Relaxed structures from a DFT study of cleavage through a sheet of La on Al sites in the (111) plane of Al (Fm-3m); 3.63 La per nm² or 1 per 4 primitive cells of the plane, neutral cell, cut between atomic planes 2.30 Å apart

They can include metastable forms, forms that only their symmetry keeps from distorting, and reference structures, such as a clean host or a free molecule. Many lattices were held, and may come from another functional. Learned potentials proposed many of the starting structures, and made any amorphous part.

A slab (27 Al and 1 La atoms), relaxed in r2SCAN with the first 4 atoms held:
28
Lattice="5.6401 0 0 2.82 4.8844 0 0 0 26.3" pbc="T T F"
Al 1.409 0.812 13.158
Al 4.229 0.812 13.158
Al 2.819 3.254 13.158
Al 5.639 3.254 13.158
Al 1.409 0.812 6.202
Al 4.229 0.812 6.2
Al 2.82 3.253 6.2
Al 5.638 3.253 6.2
Al 2.819 1.625 8.529
Al 5.64 1.625 8.529
Al 4.229 4.068 8.529
Al 7.049 4.068 8.527
Al 1.409 2.441 10.836
Al 4.229 2.44 10.836
Al 2.818 4.881 10.836
Al 5.64 4.881 10.836
Al 2.815 1.623 15.464
Al 5.643 1.623 15.464
Al 4.229 4.073 15.464
Al 7.049 4.068 15.487
Al 4.229 2.44 17.726
Al 0.019 0.009 17.814
Al 2.799 0.009 17.814
Al 1.409 2.416 17.814
Al 4.229 0.835 20.012
Al 2.84 3.242 20.012
Al 5.619 3.242 20.012
La 1.409 0.812 21.261

A periodic cell of the crystal with a sheet of the guest (Al27La), relaxed in r2SCAN with its height free:
{"group": "R-3m", "cell": {"a": 5.64, "c": 49.685}, "sites": [["Al", "6c", 0, 0, 0.143], ["Al", "6c", 0, 0, 0.2862], ["Al", "6c", 0, 0, 0.431], ["Al", "9e", 0, 0.5, 0], ["Al", "18h", 0.0002, 0.5001, 0.8565], ["Al", "18h", 0.0034, 0.5017, 0.4302], ["Al", "18h", 0.006, 0.503, 0.2817], ["La", "3a", 0, 0, 0]]}

A periodic cell of the crystal with a sheet of the guest (Al27La), relaxed in r2SCAN with its height free:
{"group": "R3m", "cell": {"a": 5.64, "c": 53.211}, "sites": [["Al", "3a", 0, 0, 0.0813], ["Al", "3a", 0, 0, 0.2418], ["Al", "3a", 0, 0, 0.3718], ["Al", "3a", 0, 0, 0.6611], ["Al", "3a", 0, 0, 0.8191], ["Al", "3a", 0, 0, 0.9505], ["Al", "9b", 0.0016, 0.5008, 0.7904], ["Al", "9b", 0.0052, 0.5026, 0.24], ["Al", "9b", 0.1671, 0.3342, 0.9941], ["Al", "9b", 0.1673, 0.3346, 0.2842], ["Al", "9b", 0.1674, 0.3348, 0.7043], ["Al", "9b", 0.169, 0.3381, 0.4145], ["Al", "9b", 0.1691, 0.3383, 0.8653], ["La", "3a", 0, 0, 0.5082]]}
